Relaxed structures: Pnma Pt3Ge2(001) on Pmn21 Cu3AsS4(010)

1 cell of Pt3Ge2(001) on 2 of Cu3AsS4(010), with [010] along [100]; the film is strained by −0.6% and −3.1% in the plane and +2.9% along its normal. The learned potential PET-MAD placed the film on the substrate, for up to three pairs of terminations. DFT then relaxed up to 6 Å on each side of the interface, with the rest of the substrate held and the rest of the film rigid, and the same atoms of each slab alone.

The interface (16 As, 48 Cu, 32 Ge, 48 Pt and 64 S atoms), relaxed in r2SCAN+rVV10:
208
Lattice="0 7.3351 0 -12.2147 0 0 0 0 53.76" pbc="T T F"
S -11.546 1.859 7.011
S -5.438 1.859 7.011
S -11.544 5.47 7.013
S -5.437 5.47 7.013
Cu -9.489 1.772 7.728
Cu -3.382 1.772 7.728
Cu -9.488 5.554 7.729
Cu -3.381 5.554 7.729
S -8.39 3.664 7.987
S -2.282 3.664 7.987
As -6.136 3.664 8.094
As -0.029 3.664 8.094
Cu -12.137 7.332 8.221
Cu -6.029 7.332 8.221
S -8.333 7.331 8.327
S -2.226 7.331 8.327
S -11.462 3.672 10.214
Cu -9.183 3.666 10.162
S -5.355 3.672 10.214
Cu -3.075 3.666 10.162
S -11.416 7.334 10.392
As -9.173 7.333 10.406
S -5.309 7.334 10.392
As -3.065 7.333 10.406
Cu -6.151 1.872 11.332
Cu -0.043 1.872 11.332
Cu -6.153 5.469 11.337
Cu -0.045 5.469 11.337
S -8.408 1.86 11.399
S -2.3 1.86 11.399
S -8.411 5.471 11.399
S -2.304 5.471 11.399
S -11.461 1.839 13.464
Cu -9.205 1.821 13.523
S -5.354 1.839 13.464
Cu -3.098 1.821 13.523
S -11.461 5.497 13.464
Cu -9.205 5.515 13.523
S -5.354 5.497 13.464
Cu -3.098 5.515 13.523
As -12.213 3.668 14.533
S -8.344 3.668 14.506
As -6.106 3.668 14.533
S -2.236 3.668 14.506
S -8.382 0 14.615
Cu -6.113 0 14.608
S -2.275 0 14.615
Cu -0.006 0 14.608
S -11.436 3.668 16.623
Cu -9.167 3.668 16.63
S -5.329 3.668 16.623
Cu -3.06 3.668 16.63
S -11.397 0 16.732
As -9.159 0 16.705
S -5.29 0 16.732
As -3.052 0 16.705
Cu -6.151 1.847 17.715
Cu -0.044 1.847 17.715
Cu -6.151 5.488 17.715
Cu -0.044 5.488 17.715
S -8.408 1.829 17.775
S -2.3 1.829 17.775
S -8.408 5.506 17.775
S -2.3 5.506 17.775
S -11.461 1.839 19.846
S -5.354 1.839 19.846
S -11.461 5.497 19.846
S -5.354 5.497 19.846
Cu -9.205 1.821 19.906
Cu -3.098 1.821 19.906
Cu -9.205 5.515 19.906
Cu -3.098 5.515 19.906
As -12.213 3.668 20.916
S -8.344 3.668 20.889
As -6.106 3.668 20.916
S -2.236 3.668 20.889
S -8.382 0 20.997
Cu -6.113 0 20.991
S -2.275 0 20.997
Cu -0.006 0 20.991
S -11.436 3.668 23.006
Cu -9.167 3.668 23.013
S -5.329 3.668 23.006
Cu -3.06 3.668 23.013
S -11.397 0 23.114
As -9.159 0 23.087
S -5.29 0 23.114
As -3.052 0 23.087
Cu -6.151 1.847 24.098
Cu -0.044 1.847 24.098
Cu -6.151 5.488 24.098
Cu -0.044 5.488 24.098
S -8.408 1.829 24.157
S -2.3 1.829 24.157
S -8.408 5.506 24.157
S -2.3 5.506 24.157
S -5.327 1.886 26.123
S -11.455 1.796 26.239
S -11.449 5.509 26.228
S -5.376 5.483 26.239
Cu -9.185 1.746 26.301
Cu -3.079 2.012 26.311
Cu -9.196 5.42 26.278
Cu -3.112 5.618 26.307
S -8.274 3.597 27.236
Cu -6.113 0.048 27.281
As -12.153 3.672 27.315
S -2.294 0.159 27.374
As -5.988 3.612 27.446
S -2.246 3.83 27.386
S -8.394 7.235 27.374
Cu -0.018 7.318 27.435
S -5.204 0.924 29.204
S -11.074 3.512 29.355
Cu -8.755 3.569 29.445
As -9.172 0.129 29.498
As -2.96 0.231 29.541
Cu -2.684 4.252 29.582
S -11.396 6.899 29.554
S -4.827 5.058 29.696
Cu -12.074 1.595 29.789
S -1.909 2.16 30.329
S -8.256 5.597 30.399
Cu -6.414 1.886 30.73
Cu -11.946 5.022 30.806
Cu -5.252 6.935 31.1
S -8.506 2.255 31.271
S -1.84 5.339 31.444
Ge -5.043 3.919 31.524
Ge -2.139 1.8 32.713
Ge -8.022 5.693 32.72
Pt -4.677 1.794 32.788
Pt -7.12 3.383 32.889
Ge -11.241 4.009 32.892
Pt -3.049 6.867 32.875
Pt -7.02 0.556 33.039
Pt -3.075 4.059 33.07
Pt -5.526 5.597 33.28
Pt -0.876 0.567 34.544
Pt -10.772 1.925 34.508
Pt -0.849 3.296 34.532
Pt -9.27 4.217 34.457
Pt -9.279 6.968 34.511
Ge -8.297 1.908 34.625
Ge -4.933 0.231 34.673
Ge -5.044 3.517 34.651
Ge -1.843 5.615 34.683
Pt -11.576 5.602 34.811
Ge -11.131 0.237 36.332
Pt -7.085 3.319 36.301
Ge -11.127 3.615 36.349
Pt -3.071 4.165 36.313
Ge -8.103 5.603 36.314
Pt -5.473 5.565 36.261
Pt -7.042 0.518 36.367
Ge -2.058 1.905 36.362
Pt -3.09 7.011 36.385
Pt -4.691 1.926 36.644
Pt -11.565 5.587 37.901
Pt -0.888 0.503 38.128
Ge -8.16 1.921 38.136
Pt -0.893 3.318 38.123
Ge -5.096 3.917 38.138
Pt -9.211 4.194 38.146
Ge -1.929 5.584 38.103
Pt -9.211 6.996 38.138
Ge -5.077 7.215 38.138
Pt -10.748 1.914 38.306
Pt -4.639 1.913 39.723
Pt -6.997 0.504 39.889
Ge -2.051 1.919 39.887
Pt -6.999 3.319 39.897
Ge -11.205 3.917 39.888
Pt -3.104 4.193 39.874
Ge -8.035 5.584 39.92
Pt -3.103 6.994 39.885
Ge -11.185 7.215 39.888
Pt -5.456 5.588 40.135
Pt -10.771 1.906 41.568
Ge -8.177 1.914 41.629
Pt -0.917 3.319 41.632
Pt -9.23 4.176 41.612
Ge -5.033 0.22 41.685
Pt -0.93 0.506 41.699
Ge -5.015 3.62 41.683
Ge -1.992 5.583 41.68
Pt -9.212 6.992 41.679
Pt -11.595 5.585 41.793
Pt -5.466 5.581 43.271
Pt -6.981 3.291 43.394
Ge -11.171 3.659 43.403
Ge -7.985 5.577 43.399
Ge -11.175 0.162 43.451
Pt -6.995 0.521 43.54
Pt -4.645 1.924 43.498
Ge -2.121 1.922 43.458
Pt -3.142 4.206 43.468
Pt -3.112 6.982 43.606
Pt -9.253 4.195 44.944
Ge -8.311 1.983 45.016
Pt -0.856 3.292 45.011
Pt -0.861 0.483 45.138
Ge -1.783 5.518 45.057
Pt -9.24 7.022 45.065
Ge -5.095 7.275 45.112
Pt -11.537 5.528 45.213
Pt -10.777 1.974 45.32
Ge -11.122 0.022 46.789

The strained slab of Pnma Pt3Ge2(001) alone (32 Ge and 48 Pt atoms), relaxed in r2SCAN+rVV10:
80
Lattice="0 7.3351 0 -12.2147 0 0 0 0 28.8" pbc="T T F"
Ge -4.994 3.859 6.593
Pt -4.657 1.915 8.159
Ge -2.136 1.885 8.318
Pt -6.941 3.364 8.279
Ge -11.189 3.916 8.299
Pt -3.092 4.18 8.295
Pt -5.383 5.626 8.33
Ge -7.872 5.674 8.339
Pt -6.928 0.582 8.372
Pt -3.122 6.983 8.419
Ge -8.242 1.926 9.896
Pt -0.877 3.347 9.948
Pt -9.197 4.204 9.857
Ge -1.816 5.626 9.945
Ge -5.028 0.213 10.01
Pt -0.866 0.58 10.033
Pt -10.748 1.944 9.962
Ge -5.004 3.682 9.97
Pt -9.208 6.983 10.005
Pt -11.528 5.601 10.168
Ge -11.114 0.231 11.739
Pt -7.021 3.346 11.669
Ge -11.093 3.663 11.742
Pt -3.072 4.206 11.708
Ge -8.045 5.618 11.748
Pt -5.445 5.614 11.658
Pt -3.078 7.003 11.744
Pt -7.019 0.569 11.76
Ge -2.071 1.938 11.78
Pt -4.666 1.943 11.917
Pt -11.546 5.625 13.29
Pt -0.869 0.542 13.517
Ge -8.14 1.96 13.525
Pt -0.874 3.356 13.512
Ge -5.077 3.956 13.527
Pt -9.192 4.233 13.536
Ge -1.91 5.622 13.492
Pt -9.191 7.034 13.527
Ge -5.057 7.254 13.527
Pt -10.728 1.953 13.695
Pt -4.62 1.952 15.112
Pt -6.978 0.542 15.278
Ge -2.032 1.958 15.276
Pt -6.98 3.358 15.286
Ge -11.185 3.956 15.277
Pt -3.085 4.232 15.263
Ge -8.016 5.622 15.309
Pt -3.084 7.033 15.275
Ge -11.166 7.254 15.277
Pt -5.437 5.627 15.524
Pt -10.752 1.945 16.957
Ge -8.158 1.953 17.018
Pt -0.897 3.357 17.021
Pt -9.211 4.215 17.001
Ge -5.014 0.258 17.074
Pt -0.911 0.545 17.088
Ge -4.995 3.659 17.072
Ge -1.973 5.622 17.07
Pt -9.193 7.031 17.068
Pt -11.576 5.624 17.183
Pt -5.447 5.619 18.66
Ge -11.155 0.2 18.84
Ge -2.101 1.961 18.848
Pt -6.962 3.33 18.783
Ge -11.151 3.697 18.792
Ge -7.966 5.616 18.788
Pt -6.976 0.56 18.929
Pt -4.626 1.963 18.887
Pt -3.123 4.245 18.857
Pt -3.093 7.021 18.995
Pt -9.234 4.233 20.333
Ge -8.292 2.022 20.406
Pt -0.837 3.33 20.4
Ge -1.764 5.557 20.446
Pt -0.841 0.521 20.527
Pt -9.221 7.061 20.455
Ge -5.076 7.314 20.501
Pt -11.518 5.566 20.602
Pt -10.758 2.013 20.709
Ge -11.103 0.061 22.178

The interface (16 As, 48 Cu, 32 Ge, 48 Pt and 64 S atoms), relaxed in r2SCAN+rVV10:
208
Lattice="0 7.3351 0 -12.2147 0 0 0 0 56" pbc="T T F"
S -11.546 1.859 7.558
S -5.438 1.859 7.558
S -11.544 5.47 7.56
S -5.437 5.47 7.56
Cu -9.489 1.772 8.275
Cu -3.382 1.772 8.275
Cu -9.488 5.554 8.275
Cu -3.381 5.554 8.275
S -8.39 3.664 8.534
S -2.282 3.664 8.534
As -6.136 3.664 8.641
As -0.029 3.664 8.641
Cu -12.137 7.332 8.768
Cu -6.029 7.332 8.768
S -8.333 7.331 8.874
S -2.226 7.331 8.874
Cu -9.183 3.666 10.709
Cu -3.075 3.666 10.709
S -11.462 3.672 10.761
S -5.355 3.672 10.761
S -11.416 7.334 10.939
S -5.309 7.334 10.939
As -9.173 7.333 10.953
As -3.065 7.333 10.953
S -8.408 1.86 11.945
Cu -6.151 1.872 11.878
S -2.3 1.86 11.945
Cu -0.043 1.872 11.878
S -8.411 5.471 11.945
Cu -6.153 5.469 11.884
S -2.304 5.471 11.945
Cu -0.045 5.469 11.884
S -11.461 1.839 14.01
S -5.354 1.839 14.01
S -11.461 5.497 14.01
S -5.354 5.497 14.01
Cu -9.205 1.821 14.07
Cu -3.098 1.821 14.07
Cu -9.205 5.515 14.07
Cu -3.098 5.515 14.07
As -12.213 3.668 15.08
S -8.344 3.668 15.053
As -6.106 3.668 15.08
S -2.236 3.668 15.053
S -8.382 0 15.161
Cu -6.113 0 15.155
S -2.275 0 15.161
Cu -0.006 0 15.155
S -11.436 3.668 17.17
Cu -9.167 3.668 17.177
S -5.329 3.668 17.17
Cu -3.06 3.668 17.177
S -11.397 0 17.278
As -9.159 0 17.251
S -5.29 0 17.278
As -3.052 0 17.251
S -8.408 1.829 18.321
Cu -6.151 1.847 18.262
S -2.3 1.829 18.321
Cu -0.044 1.847 18.262
S -8.408 5.506 18.321
Cu -6.151 5.488 18.262
S -2.3 5.506 18.321
Cu -0.044 5.488 18.262
S -11.461 1.839 20.393
S -5.354 1.839 20.393
S -11.461 5.497 20.393
S -5.354 5.497 20.393
Cu -9.205 1.821 20.452
Cu -3.098 1.821 20.452
Cu -9.205 5.515 20.452
Cu -3.098 5.515 20.452
S -8.344 3.668 21.436
S -2.236 3.668 21.436
S -8.382 0 21.544
Cu -6.113 0 21.538
S -2.275 0 21.544
Cu -0.006 0 21.538
As -12.213 3.668 21.463
As -6.106 3.668 21.463
As -9.159 0 23.634
As -3.052 0 23.634
S -11.436 3.668 23.553
Cu -9.167 3.668 23.559
S -5.329 3.668 23.553
Cu -3.06 3.668 23.559
S -11.397 0 23.661
S -5.29 0 23.661
Cu -6.151 1.847 24.645
Cu -0.044 1.847 24.645
Cu -6.151 5.488 24.645
Cu -0.044 5.488 24.645
S -8.408 1.829 24.704
S -2.3 1.829 24.704
S -8.408 5.506 24.704
S -2.3 5.506 24.704
S -11.442 1.824 26.743
S -11.443 5.513 26.742
Cu -9.187 1.813 26.847
S -5.354 1.808 26.79
Cu -3.098 1.826 26.844
Cu -9.187 5.523 26.847
S -5.354 5.527 26.79
Cu -3.098 5.509 26.844
As -12.204 3.669 27.776
S -8.348 3.668 27.817
As -6.098 3.668 27.821
S -2.231 3.668 27.821
S -8.366 0 27.941
S -2.281 0 27.927
Cu -0.025 0.001 27.865
Cu -6.093 0.001 28.038
S -11.409 3.67 29.861
S -5.236 3.667 29.915
S -11.39 0.003 29.969
Cu -9.118 3.669 29.978
Cu -2.933 3.667 30.014
As -9.138 0.001 30.057
As -2.993 0 30.069
S -5.258 7.334 30.181
Cu -6.362 1.859 30.507
Cu -6.364 5.475 30.508
Cu -0.111 1.848 30.824
Cu -0.111 5.492 30.822
S -8.445 1.83 31.153
S -2.319 1.806 31.172
S -8.446 5.507 31.155
S -2.318 5.529 31.172
Ge -11.465 2.018 33.002
Ge -11.469 5.332 33.002
Pt -11.096 0.007 34.41
Ge -8.468 0.008 34.624
Pt -9.487 2.232 34.582
Pt -9.486 5.117 34.578
Pt -1.185 1.404 34.7
Ge -2.185 3.675 34.689
Pt -1.183 5.943 34.706
Pt -11.863 3.674 34.865
Ge -2.537 0.006 36.249
Ge -8.261 3.674 36.201
Pt -7.287 1.391 36.329
Ge -11.39 1.686 36.349
Pt -3.45 2.291 36.314
Pt -5.755 3.673 36.324
Pt -3.449 5.054 36.322
Ge -11.374 5.661 36.349
Pt -7.288 5.955 36.325
Pt -4.994 0.005 36.499
Pt -11.857 3.675 37.9
Ge -5.382 1.942 38.028
Ge -2.229 3.667 38.046
Ge -5.394 5.404 38.028
Pt -1.213 5.953 38.049
Ge -8.471 0.005 38.084
Pt -1.212 1.391 38.057
Pt -9.474 2.29 38.078
Pt -9.476 5.062 38.09
Pt -11.063 0.009 38.23
Pt -4.928 0.004 39.664
Pt -7.286 1.412 39.829
Ge -11.479 2.038 39.826
Pt -3.394 2.253 39.82
Pt -3.389 5.054 39.814
Ge -11.494 5.338 39.826
Pt -7.285 5.93 39.837
Ge -2.342 7.329 39.825
Ge -8.326 3.669 39.858
Pt -5.745 3.667 40.07
Pt -11.055 0.011 41.377
Ge -8.477 0.008 41.579
Pt -1.195 1.42 41.614
Ge -5.329 1.639 41.614
Pt -9.518 2.262 41.604
Ge -2.246 3.681 41.612
Pt -9.513 5.077 41.599
Ge -5.31 5.677 41.614
Pt -1.194 5.954 41.623
Pt -11.873 3.674 41.782
Pt -5.778 3.67 43.218
Pt -7.306 1.392 43.348
Pt -7.301 5.948 43.34
Ge -2.322 0.013 43.403
Ge -11.457 1.716 43.394
Pt -3.379 2.284 43.376
Ge -8.367 3.672 43.376
Pt -3.378 5.067 43.378
Ge -11.44 5.634 43.392
Pt -4.904 0.006 43.542
Pt -11.824 3.674 44.9
Pt -11.037 0.006 45.1
Ge -5.359 1.984 45.078
Ge -5.365 5.362 45.076
Ge -8.535 0.003 45.16
Pt -1.14 1.388 45.163
Pt -9.528 2.294 45.155
Ge -2.092 3.674 45.19
Pt -9.527 5.049 45.158
Pt -1.138 5.958 45.157
Pt -4.882 0.005 46.694
Pt -7.245 1.438 46.723
Pt -7.244 5.906 46.733
Pt -3.41 2.27 46.767
Pt -3.411 5.078 46.759
Ge -2.338 0.005 46.858
Ge -8.324 3.669 46.889
Pt -5.722 3.672 47.07
Ge -5.35 1.681 48.476
Ge -5.348 5.663 48.478

The strained slab of Pnma Pt3Ge2(001) alone (32 Ge and 48 Pt atoms), relaxed in r2SCAN+rVV10:
80
Lattice="0 7.3351 0 -12.2147 0 0 0 0 28.8" pbc="T T F"
Ge -11.414 2.136 6.637
Ge -11.413 5.213 6.636
Pt -11.108 0.007 7.992
Ge -8.481 0.008 8.33
Pt -1.149 1.409 8.337
Pt -9.487 2.222 8.283
Pt -9.486 5.127 8.281
Pt -1.148 5.939 8.341
Ge -2.137 3.675 8.402
Pt -11.841 3.675 8.659
Ge -2.531 0.006 9.863
Ge -8.25 3.674 9.892
Pt -7.279 1.388 10.029
Ge -11.372 1.651 10.028
Pt -3.433 2.29 9.997
Pt -5.74 3.673 10.018
Pt -3.433 5.055 10.006
Ge -11.361 5.699 10.028
Pt -7.28 5.957 10.024
Pt -4.985 0.005 10.175
Pt -11.864 3.676 11.627
Pt -1.214 1.38 11.695
Ge -5.364 1.936 11.711
Ge -2.218 3.667 11.738
Ge -5.376 5.41 11.711
Pt -1.215 5.965 11.69
Ge -8.468 0.005 11.784
Pt -9.472 2.29 11.751
Pt -9.473 5.061 11.76
Pt -11.067 0.01 11.931
Pt -4.915 0.004 13.349
Pt -7.273 1.412 13.515
Ge -11.466 2.038 13.511
Pt -3.381 2.253 13.505
Ge -8.313 3.669 13.543
Pt -3.376 5.054 13.499
Ge -11.48 5.338 13.512
Pt -7.271 5.93 13.522
Ge -2.328 7.329 13.51
Pt -5.731 3.667 13.756
Pt -11.042 0.011 15.062
Ge -8.463 0.008 15.264
Pt -1.182 1.42 15.299
Ge -5.316 1.639 15.299
Pt -9.504 2.262 15.289
Ge -2.233 3.68 15.297
Pt -9.5 5.077 15.284
Ge -5.296 5.677 15.299
Pt -1.181 5.954 15.308
Pt -11.859 3.674 15.467
Pt -5.764 3.67 16.903
Pt -7.292 1.391 17.033
Pt -7.288 5.948 17.025
Ge -2.308 0.013 17.088
Ge -11.444 1.716 17.08
Pt -3.366 2.284 17.061
Ge -8.353 3.672 17.061
Pt -3.365 5.067 17.063
Ge -11.427 5.633 17.077
Pt -4.89 0.006 17.227
Pt -11.81 3.674 18.585
Pt -11.024 0.006 18.785
Ge -8.522 0.003 18.846
Pt -1.126 1.388 18.849
Ge -5.345 1.984 18.763
Pt -9.514 2.294 18.84
Pt -9.514 5.049 18.844
Ge -5.351 5.362 18.761
Pt -1.125 5.958 18.842
Ge -2.079 3.673 18.875
Pt -4.869 0.005 20.379
Pt -7.231 1.438 20.408
Pt -3.397 5.078 20.444
Pt -7.23 5.906 20.419
Ge -2.325 0.004 20.543
Pt -3.396 2.27 20.452
Ge -8.31 3.669 20.574
Pt -5.709 3.672 20.756
Ge -5.336 1.681 22.161
Ge -5.334 5.663 22.163

The interface (16 As, 48 Cu, 32 Ge, 48 Pt and 64 S atoms), relaxed in r2SCAN+rVV10:
208
Lattice="0 7.3351 0 -12.2147 0 0 0 0 56" pbc="T T F"
S -11.546 1.859 7.571
S -5.438 1.859 7.571
S -11.544 5.47 7.573
S -5.437 5.47 7.573
Cu -9.489 1.772 8.288
Cu -3.382 1.772 8.288
Cu -9.488 5.554 8.289
Cu -3.381 5.554 8.289
S -8.39 3.664 8.547
S -2.282 3.664 8.547
As -6.136 3.664 8.654
As -0.029 3.664 8.654
Cu -12.137 7.332 8.781
Cu -6.029 7.332 8.781
S -8.333 7.331 8.887
S -2.226 7.331 8.887
Cu -9.183 3.666 10.722
Cu -3.075 3.666 10.722
S -11.462 3.672 10.774
S -5.355 3.672 10.774
S -11.416 7.334 10.952
As -9.173 7.333 10.966
S -5.309 7.334 10.952
As -3.065 7.333 10.966
Cu -6.151 1.872 11.892
Cu -0.043 1.872 11.892
Cu -6.153 5.469 11.897
Cu -0.045 5.469 11.897
S -8.408 1.86 11.958
S -2.3 1.86 11.958
S -8.411 5.471 11.959
S -2.304 5.471 11.959
S -11.461 1.839 14.024
S -5.354 1.839 14.024
S -11.461 5.497 14.024
S -5.354 5.497 14.024
Cu -9.205 1.821 14.083
Cu -3.098 1.821 14.083
Cu -9.205 5.515 14.083
Cu -3.098 5.515 14.083
As -12.213 3.668 15.093
S -8.344 3.668 15.066
As -6.106 3.668 15.093
S -2.236 3.668 15.066
S -8.382 0 15.175
Cu -6.113 0 15.168
S -2.275 0 15.175
Cu -0.006 0 15.168
S -11.436 3.668 17.183
Cu -9.167 3.668 17.19
S -5.329 3.668 17.183
Cu -3.06 3.668 17.19
S -11.397 0 17.292
As -9.159 0 17.265
S -5.29 0 17.292
As -3.052 0 17.265
S -8.408 1.829 18.334
Cu -6.151 1.847 18.275
S -2.3 1.829 18.334
Cu -0.044 1.847 18.275
S -8.408 5.506 18.334
Cu -6.151 5.488 18.275
S -2.3 5.506 18.334
Cu -0.044 5.488 18.275
S -11.461 1.839 20.406
S -5.354 1.839 20.406
S -11.461 5.497 20.406
S -5.354 5.497 20.406
Cu -9.205 1.821 20.465
Cu -3.098 1.821 20.465
Cu -9.205 5.515 20.465
Cu -3.098 5.515 20.465
S -8.344 3.668 21.449
S -2.236 3.668 21.449
As -12.213 3.668 21.476
As -6.106 3.668 21.476
S -8.382 0 21.557
Cu -6.113 0 21.551
S -2.275 0 21.557
Cu -0.006 0 21.551
As -9.159 0 23.647
As -3.052 0 23.647
S -11.436 3.668 23.566
Cu -9.167 3.668 23.573
S -5.329 3.668 23.566
Cu -3.06 3.668 23.573
S -11.397 0 23.674
S -5.29 0 23.674
S -8.408 1.829 24.717
Cu -6.151 1.847 24.658
S -2.3 1.829 24.717
Cu -0.044 1.847 24.658
S -8.408 5.506 24.717
Cu -6.151 5.488 24.658
S -2.3 5.506 24.717
Cu -0.044 5.488 24.658
S -11.438 1.825 26.752
S -5.356 1.809 26.804
S -11.438 5.508 26.752
S -5.356 5.525 26.804
Cu -9.181 1.814 26.863
Cu -3.1 1.829 26.855
Cu -9.182 5.52 26.862
Cu -3.1 5.505 26.855
As -12.201 3.666 27.789
S -8.349 3.667 27.846
As -6.099 3.667 27.838
S -2.23 3.667 27.834
S -2.282 0 27.928
Cu -0.025 7.334 27.861
S -8.363 7.334 27.961
Cu -6.092 -0.001 28.05
S -11.403 3.666 29.872
S -5.238 3.667 29.932
Cu -9.105 3.669 30.02
Cu -2.939 3.668 30.024
S -11.379 7.333 29.959
As -9.133 0 30.079
As -2.992 0 30.066
S -5.256 7.333 30.192
Cu -6.361 1.857 30.535
Cu -6.363 5.474 30.536
Cu -0.107 1.838 30.81
Cu -0.108 5.494 30.81
S -8.443 1.826 31.188
S -2.316 1.802 31.172
S -8.444 5.511 31.192
S -2.316 5.534 31.172
Ge -11.467 1.973 32.99
Ge -11.475 5.345 32.992
Pt -9.439 1.405 34.547
Pt -9.438 5.917 34.54
Pt -11.767 7.328 34.459
Ge -8.43 3.66 34.604
Pt -1.14 2.23 34.706
Pt -1.137 5.09 34.716
Ge -2.155 7.327 34.678
Pt -10.986 3.66 34.776
Ge -8.17 7.327 36.167
Ge -11.384 1.692 36.344
Pt -7.212 2.274 36.26
Ge -2.438 3.658 36.276
Pt -7.211 5.048 36.256
Ge -11.368 5.631 36.343
Pt -5.678 7.33 36.303
Pt -3.373 1.373 36.367
Pt -3.374 5.947 36.364
Pt -4.917 3.66 36.47
Pt -10.968 3.66 37.911
Pt -9.393 1.379 38.049
Ge -5.351 1.733 38.007
Ge -8.369 3.664 38.031
Ge -5.35 5.592 38.003
Pt -1.13 2.265 38.075
Pt -1.131 5.052 38.065
Pt -9.393 5.946 38.053
Ge -2.137 7.325 38.089
Pt -11.762 7.325 38.212
Pt -4.876 3.668 39.6
Ge -8.282 0.003 39.835
Pt -3.334 1.4 39.822
Ge -11.345 1.999 39.837
Pt -7.23 2.276 39.846
Ge -2.297 3.666 39.802
Pt -7.231 5.078 39.837
Ge -11.365 5.297 39.837
Pt -3.338 5.92 39.828
Pt -5.694 7.331 40.005
Pt -11.802 7.33 41.423
Ge -2.176 0.001 41.587
Pt -9.443 1.401 41.596
Ge -5.237 1.999 41.588
Pt -1.123 2.275 41.573
Ge -8.406 3.666 41.619
Pt -1.124 5.076 41.585
Ge -5.256 5.297 41.587
Pt -9.444 5.92 41.588
Pt -10.985 3.67 41.834
Pt -5.699 7.326 43.182
Pt -3.303 1.389 43.361
Ge -11.43 1.708 43.398
Pt -7.229 2.265 43.353
Ge -2.231 3.665 43.394
Pt -7.232 5.049 43.363
Ge -11.435 5.62 43.403
Pt -3.305 5.937 43.36
Ge -8.279 7.325 43.354
Pt -4.829 3.661 43.505
Pt -11.01 3.661 44.913
Pt -9.474 1.374 45.106
Ge -5.301 1.688 45.057
Ge -5.294 5.635 45.058
Pt -9.477 5.945 45.107
Pt -11.792 7.332 45.115
Pt -1.089 2.282 45.186
Ge -8.516 3.659 45.153
Pt -1.09 5.042 45.187
Ge -2.073 7.33 45.184
Pt -7.203 2.224 46.71
Pt -4.847 3.662 46.686
Pt -7.204 5.1 46.699
Pt -3.374 1.4 46.758
Pt -3.373 5.927 46.767
Ge -2.305 3.663 46.875
Ge -8.288 7.327 46.851
Pt -5.679 7.33 47.049
Ge -5.332 1.985 48.467
Ge -5.336 5.338 48.464

The strained slab of Pnma Pt3Ge2(001) alone (32 Ge and 48 Pt atoms), relaxed in r2SCAN+rVV10:
80
Lattice="0 7.3351 0 -12.2147 0 0 0 0 28.8" pbc="T T F"
Ge -11.428 2.113 6.64
Ge -11.434 5.197 6.64
Pt -11.731 7.324 7.993
Pt -9.458 1.387 8.303
Pt -1.118 2.214 8.307
Pt -1.118 5.099 8.312
Pt -9.457 5.929 8.3
Ge -2.117 7.324 8.341
Ge -8.461 3.657 8.368
Pt -10.957 3.657 8.652
Ge -2.385 3.656 9.904
Ge -8.104 7.324 9.852
Pt -3.33 1.372 10.041
Ge -11.436 1.643 10.024
Pt -7.18 2.273 9.969
Pt -7.179 5.042 9.966
Ge -11.426 5.672 10.023
Pt -3.33 5.943 10.039
Pt -5.628 7.326 10.006
Pt -4.877 3.657 10.151
Pt -10.948 3.656 11.643
Pt -9.374 1.366 11.704
Ge -5.316 1.74 11.692
Pt -1.118 2.263 11.742
Ge -8.36 3.661 11.739
Pt -1.119 5.049 11.733
Ge -5.313 5.579 11.689
Pt -9.374 5.952 11.705
Ge -2.123 7.323 11.781
Pt -11.74 7.322 11.92
Pt -4.861 3.666 13.29
Ge -8.267 0 13.525
Pt -3.319 1.397 13.512
Ge -11.33 1.996 13.527
Pt -7.215 2.273 13.536
Ge -2.282 3.663 13.492
Pt -7.215 5.075 13.527
Ge -11.35 5.294 13.527
Pt -3.323 5.917 13.518
Pt -5.678 7.328 13.696
Pt -11.787 7.327 15.113
Pt -9.427 1.398 15.286
Ge -5.222 1.996 15.278
Pt -1.107 2.272 15.263
Ge -8.391 3.663 15.309
Pt -1.109 5.073 15.275
Ge -5.241 5.294 15.277
Pt -9.429 5.917 15.278
Ge -2.161 7.333 15.277
Pt -10.97 3.667 15.524
Pt -5.684 7.323 16.872
Pt -7.213 2.262 17.043
Ge -8.264 7.322 17.044
Pt -3.288 1.386 17.052
Ge -11.415 1.705 17.088
Ge -2.216 3.662 17.084
Pt -7.217 5.046 17.053
Ge -11.419 5.617 17.093
Pt -3.29 5.934 17.05
Pt -4.814 3.658 17.195
Pt -10.995 3.658 18.604
Ge -5.285 1.685 18.747
Ge -5.279 5.632 18.748
Pt -9.459 1.371 18.797
Ge -8.501 3.656 18.843
Pt -9.462 5.942 18.797
Pt -11.777 7.329 18.805
Pt -1.074 2.279 18.876
Pt -1.075 5.039 18.877
Ge -2.058 7.327 18.874
Pt -3.359 1.397 20.448
Pt -7.188 2.221 20.4
Pt -4.832 3.659 20.376
Pt -7.189 5.097 20.389
Pt -3.358 5.924 20.457
Ge -8.273 7.324 20.541
Ge -2.29 3.66 20.565
Pt -5.664 7.327 20.739
Ge -5.317 1.982 22.157
Ge -5.321 5.335 22.154
